Relaxed structures: C2/c Bi2Se3O10(100) on F-43m AlP(100)

1 cell of Bi2Se3O10(100) on 4 of AlP(100), with [010] along [01-1]; the film is strained by +4.2% and −3.8% in the plane and +0.6% along its normal. The learned potential PET-MAD placed the film on the substrate, for up to three pairs of terminations. DFT then relaxed up to 6 Å on each side of the interface, with the rest of the substrate held and the rest of the film rigid, and the same atoms of each slab alone.

The interface (28 Al, 12 Bi, 60 O, 28 P and 18 Se atoms), relaxed in r2SCAN+rVV10:
146
Lattice="0 7.7267 0 -7.7267 0 0 0 0 56" pbc="T T F"
P -1.93 3.85 6.598
P -5.793 7.714 6.598
Al -4.359 0.002 8.294
Al -3.37 3.862 8.29
Al -0.495 3.865 8.294
Al -7.234 7.725 8.29
P -7.725 1.931 9.562
P -3.867 1.934 9.565
P -3.861 5.794 9.562
P -0.004 5.797 9.565
Al -1.93 1.899 10.941
Al -5.795 1.963 10.945
Al -5.793 5.763 10.941
Al -1.932 5.826 10.945
P -1.932 0 12.321
P -5.795 3.864 12.321
P -1.931 3.861 12.282
P -5.794 7.724 12.282
Al -3.863 0 13.662
Al 0 0 13.662
Al -3.863 3.863 13.662
Al 0 3.863 13.662
P -3.863 1.932 15.028
P 0 1.932 15.028
P -3.863 5.795 15.028
P 0 5.795 15.028
Al -5.795 1.932 16.394
Al -1.932 1.932 16.394
Al -5.795 5.795 16.394
Al -1.932 5.795 16.394
P -5.795 0 17.76
P -1.932 0 17.76
P -5.795 3.863 17.76
P -1.932 3.863 17.76
Al -3.863 0 19.126
Al 0 0 19.126
Al -3.863 3.863 19.126
Al 0 3.863 19.126
P -3.951 1.942 20.488
P -7.63 1.951 20.527
P -7.681 5.781 20.482
P -3.906 5.781 20.499
Al -1.947 2.022 21.684
Al -1.914 5.742 21.763
Al -5.814 5.782 21.956
Al -5.752 1.886 22.078
P -2.051 0.055 22.855
P -1.836 3.843 23.207
P -5.538 3.934 23.427
P -5.959 7.595 23.508
Al -7.596 3.403 24.431
Al -3.71 7.633 24.481
Al -0.563 0.002 24.621
Al -3.393 4.383 24.9
O -3.734 1.495 25.242
P -2.225 6.307 25.848
P -0.676 1.92 26.067
Se -4.913 2.163 26.287
O -4.088 3.692 26.378
O -7.373 1.37 27.178
O -4.562 1.487 27.776
O -4.433 6.167 27.814
Se -5.912 5.393 28.112
Se -1.858 4.093 28.271
O -0.182 3.878 28.449
Bi -2.876 7.417 28.598
O -6.683 6.557 29.083
Bi -6.699 2.106 29.218
O -5.467 4.13 29.238
O -2.445 2.896 29.323
O -2.009 5.48 29.368
O -3.974 7.024 30.596
O -0.963 0.342 30.678
O -4.764 1.814 30.737
O -0.073 2.813 31.105
Bi -3.588 3.677 31.117
Bi -7.601 6.117 31.079
O -6.273 0.029 31.729
Se -4.604 0.384 31.733
Se -0.801 1.561 31.978
O -2.417 2.061 32.087
O -1.945 4.884 32.355
O -5.808 5.03 32.358
O -4.382 3.191 33.476
O -0.519 6.724 33.472
Se -5.733 4.105 33.733
Se -1.87 5.81 33.73
O -7.085 3.191 33.987
O -3.222 6.723 33.983
O -1.796 4.88 35.103
O -5.659 5.032 35.108
O -5.099 0.112 35.541
Se -6.733 0.563 35.53
Se -2.874 1.624 35.529
O -1.24 2.077 35.541
Bi -0.034 3.782 36.377
Bi -3.895 6.133 36.377
O -3.59 2.846 36.483
O -7.451 7.07 36.485
O -2.745 0.338 36.751
O -6.603 1.851 36.751
O -5.799 4.204 38.019
O -1.934 5.713 38.015
O -1.088 3.207 38.285
O -4.95 6.713 38.285
Bi -4.644 2.272 38.392
Bi -0.783 7.644 38.392
O -3.438 3.977 39.228
Se -1.804 4.429 39.239
Se -5.666 5.492 39.24
O -7.3 5.943 39.229
O -6.747 1.021 39.665
O -2.884 1.167 39.667
O -5.321 2.861 40.782
O -1.457 7.054 40.785
Se -2.808 0.242 41.043
Se -6.672 1.946 41.04
O -0.297 2.86 41.293
O -4.16 7.054 41.297
O -6.598 1.017 42.413
O -2.734 1.168 42.417
O -2.204 3.994 42.856
Se -3.838 4.477 42.918
Se -7.679 5.481 42.907
O -6.087 6.008 42.965
Bi -4.827 0.015 43.727
Bi -1.043 2.295 43.685
O -4.55 3.284 43.87
O -0.741 6.624 43.935
O -7.492 4.136 44.012
O -3.653 5.794 44.101
O -6.532 1.863 45.254
O -3.004 0.628 45.415
O -2.026 3.078 45.536
O -5.845 7.127 45.646
Bi -5.755 3.853 45.796
Bi -1.797 6.288 45.767
O -0.56 0.325 46.339
Se -6.625 0.63 46.523
Se -2.723 1.933 46.601
O -7.72 5.343 46.736
O -4.282 2.521 46.821
O -6.943 3.131 47.71
O -1.789 3.997 48.237
Se -0.217 4.405 48.172
O -7.36 5.225 49.419

The strained slab of C2/c Bi2Se3O10(100) alone (12 Bi, 60 O and 18 Se atoms), relaxed in r2SCAN+rVV10:
90
Lattice="0 7.7267 0 -7.7267 0 0 0 0 38.4" pbc="T T F"
O -5.095 0.843 7.16
Se -4.479 1.629 8.403
O -2.896 1.992 8.365
O -5.448 2.921 8.905
O -0.398 3.517 9.744
O -4.723 0.678 9.834
Se -1.962 4.097 9.96
Se -5.8 5.395 10.023
O -4.134 5.706 10.199
Bi -6.654 2.189 10.777
Bi -2.916 7.469 10.778
O -6.577 6.625 10.898
O -2.66 2.953 11.027
O -1.694 5.401 11.142
O -5.884 4.186 11.313
O -1.029 0.26 12.451
O -4.926 1.911 12.55
O -3.946 7.147 12.624
O -0.146 2.771 12.694
Bi -7.588 6.036 12.827
Bi -3.633 3.743 12.875
O -6.328 0.035 13.595
Se -0.85 1.57 13.644
Se -4.738 0.563 13.653
O -2.487 2.052 13.718
O -1.949 4.88 14.142
O -5.813 5.026 14.145
O -4.387 3.186 15.263
O -0.524 6.72 15.26
Se -5.738 4.101 15.52
Se -1.874 5.805 15.518
O -7.089 3.187 15.774
O -3.227 6.719 15.771
O -1.801 4.876 16.89
O -5.663 5.027 16.895
O -5.103 0.108 17.329
Se -6.737 0.559 17.317
Se -2.879 1.62 17.316
O -1.245 2.073 17.328
Bi -0.039 3.777 18.164
Bi -3.9 6.129 18.164
O -3.595 2.842 18.27
O -7.455 7.065 18.272
O -2.749 0.334 18.538
O -6.608 1.847 18.538
O -5.803 4.2 19.806
O -1.939 5.709 19.802
O -1.093 3.203 20.072
O -4.955 6.709 20.072
Bi -4.649 2.268 20.179
Bi -0.788 7.64 20.18
O -3.443 3.972 21.015
Se -1.809 4.424 21.026
Se -5.671 5.487 21.027
O -7.305 5.939 21.016
O -6.751 1.017 21.452
O -2.888 1.162 21.455
O -5.326 2.856 22.569
O -1.462 7.05 22.573
Se -2.813 0.237 22.83
Se -6.676 1.942 22.827
O -0.302 2.856 23.08
O -4.165 7.05 23.084
O -6.603 1.013 24.2
O -2.738 1.164 24.204
O -2.208 3.989 24.643
Se -3.842 4.473 24.705
Se -7.684 5.476 24.694
O -6.092 6.004 24.752
Bi -4.831 0.011 25.514
Bi -1.047 2.291 25.473
O -4.555 3.28 25.657
O -0.746 6.619 25.723
O -7.496 4.131 25.799
O -3.657 5.79 25.889
O -6.536 1.859 27.041
O -3.008 0.623 27.202
O -2.031 3.074 27.323
O -5.85 7.122 27.433
Bi -5.76 3.849 27.583
Bi -1.802 6.284 27.555
O -0.564 0.32 28.127
Se -6.629 0.626 28.31
Se -2.728 1.928 28.388
O -7.725 5.339 28.523
O -4.287 2.517 28.609
O -6.947 3.127 29.497
O -1.794 3.993 30.024
Se -0.221 4.4 29.959
O -7.365 5.221 31.206

The interface (28 Al, 12 Bi, 60 O, 28 P and 18 Se atoms), relaxed in r2SCAN+rVV10:
146
Lattice="0 7.7267 0 -7.7267 0 0 0 0 56" pbc="T T F"
P -1.931 0.253 6.901
Al -5.791 1.935 6.929
P -1.929 3.616 6.901
P -5.794 4.116 6.901
Al -1.928 5.798 6.929
P -5.792 7.479 6.901
Al -7.725 0 8.309
Al -3.862 3.863 8.309
Al 0 3.86 8.311
Al -3.864 7.724 8.311
P -7.709 1.929 9.702
P -3.88 1.931 9.699
P -3.846 5.792 9.702
P -0.017 5.794 9.699
Al -5.792 1.932 11.076
Al -1.932 1.931 11.052
Al -5.795 5.794 11.052
Al -1.929 5.796 11.076
P -5.795 0 12.428
P -1.932 0 12.428
P -5.795 3.863 12.428
P -1.932 3.863 12.428
Al -3.863 0 13.794
Al 0 0 13.794
Al -3.863 3.863 13.794
Al 0 3.863 13.794
P -3.863 1.932 15.16
P 0 1.932 15.16
P -3.863 5.795 15.16
P 0 5.795 15.16
Al -5.795 1.932 16.526
Al -1.932 1.932 16.526
Al -5.795 5.795 16.526
Al -1.932 5.795 16.526
P -5.795 0 17.892
P -1.932 0 17.892
P -5.795 3.863 17.892
P -1.932 3.863 17.892
Al -3.863 3.853 19.247
Al -0.002 3.871 19.27
Al -3.867 7.725 19.267
Al 0.001 7.723 19.276
P -3.856 1.935 20.621
P -0.009 1.939 20.631
P -3.856 5.776 20.605
P -0.008 5.793 20.651
Al -5.804 2.042 21.998
Al -1.932 1.966 22.036
Al -5.776 5.706 22.002
Al -1.958 5.714 22.039
P -5.643 0.021 23.22
P -1.858 7.705 23.341
P -2.141 3.828 23.452
P -5.683 3.869 23.47
Al -0.071 4.187 24.35
Al -3.778 0.037 24.593
O -0.09 5.143 25.789
Se -6.585 6.4 26.135
O -7.543 0.017 26.304
O -4.045 0.033 26.261
Se -2.883 7.376 27.66
O -1.082 1.939 27.788
O -3.289 5.737 27.823
O -6.25 6.118 27.759
Se -1.602 3.539 27.879
Bi -7.205 0.581 28.731
O -3.858 0.409 28.811
O -0.386 4.248 28.806
Bi -4.814 4.52 29.001
O -2.865 3.366 29.095
O -1.169 7.27 29.321
O -4.978 2.515 30.419
O -6.525 6.619 30.486
Bi -3.038 1.386 30.731
O -7.533 1.766 30.683
Bi -0.791 5.491 30.686
O -4.072 5.623 30.656
O -6.624 4.199 31.211
Se -6.333 2.554 31.558
O -4.67 0.208 31.744
Se -5.269 6.376 31.687
O -1.763 3.565 32.054
O -1.909 7.429 32.057
O -3.603 2.14 33.171
O -0.069 6.003 33.175
Se -2.689 3.49 33.429
Se -0.984 7.354 33.432
O -0.07 0.979 33.686
O -3.602 4.843 33.682
O -1.759 3.417 34.802
O -1.91 7.279 34.806
Se -5.169 0.627 35.229
O -6.683 2.861 35.24
Se -6.229 4.495 35.228
O -4.717 6.719 35.24
Bi -0.66 1.655 36.075
Bi -3.012 5.516 36.075
O -3.948 1.345 36.184
O -7.452 5.211 36.182
O -6.456 0.497 36.45
O -4.944 4.365 36.45
O -2.592 3.555 37.713
O -1.083 7.419 37.718
O -0.086 2.709 37.983
O -3.592 6.571 37.984
Bi -4.523 2.404 38.091
Bi -6.878 6.265 38.091
O -2.822 1.194 38.928
Se -1.308 3.425 38.938
O -0.855 5.059 38.926
Se -2.37 7.287 38.939
O -5.627 0.64 39.364
O -5.772 4.504 39.366
O -3.933 3.078 40.484
O -7.466 6.942 40.481
Se -6.552 0.566 40.739
Se -4.847 4.429 40.742
O -7.465 1.918 40.992
O -3.933 5.781 40.995
O -5.623 0.492 42.111
O -5.774 4.354 42.116
Se -2.359 1.573 42.606
O -0.872 3.824 42.554
Se -1.356 5.458 42.617
O -2.887 7.708 42.664
Bi -6.901 2.663 43.384
Bi -4.62 6.447 43.426
O -3.503 2.362 43.634
O -0.163 6.171 43.569
O -1.014 1.386 43.711
O -2.673 5.273 43.8
O -6.469 0.426 44.953
O -5.233 4.624 45.114
O -7.684 3.647 45.235
O -4.005 7.465 45.345
Bi -3.167 3.418 45.466
Bi -0.732 7.376 45.495
O -4.93 2.18 46.038
Se -5.236 0.518 46.222
Se -6.538 4.344 46.3
O -2.222 1.614 46.435
O -7.126 5.903 46.52
O -0.01 0.837 47.409
Se -1.284 1.837 47.871
O -0.876 3.41 47.936
O -2.104 1.254 49.118
